Relaxed surfaces of Sn3O4 (P21/c)

Miller indices refer to the conventional cell with roughly a = 8.2 Å, b = 4.9 Å, c = 5.8 Å, beta = 94.7°. A slab's termination, or an adsorbate's site, needn't be the most stable one. Unless it was free, the lattice is the bulk crystal's, which may come from another functional.

A (100) slab (16 O and 12 Sn atoms), relaxed in r2SCAN:
28
Lattice="4.8847 0 0 0 5.7658 0 0 0 27.9111" pbc="T T F"
Sn 4.883 1.141 7.143
Sn 2.444 4.024 7.143
O 1.574 2.255 7.913
O 0.868 5.138 7.913
O 3.924 0.896 8.998
O 3.403 3.779 8.998
Sn 2.442 2.122 9.784
Sn 0.001 5.005 9.784
O 1.48 0.468 10.569
O 0.963 3.351 10.569
O 3.317 1.983 11.657
O 4.01 4.866 11.657
Sn 2.443 0.219 12.426
Sn 0 3.102 12.426
Sn 0 0.368 15.485
Sn 2.442 3.251 15.485
O 1.568 1.487 16.254
O 0.875 4.37 16.254
O 3.922 0.119 17.342
O 3.405 3.002 17.342
Sn 2.443 1.348 18.127
Sn 4.884 4.231 18.127
O 0.961 2.574 18.913
O 1.482 5.457 18.913
O 3.311 1.216 19.998
O 4.017 4.099 19.998
Sn 0.001 2.329 20.768
Sn 2.441 5.212 20.768
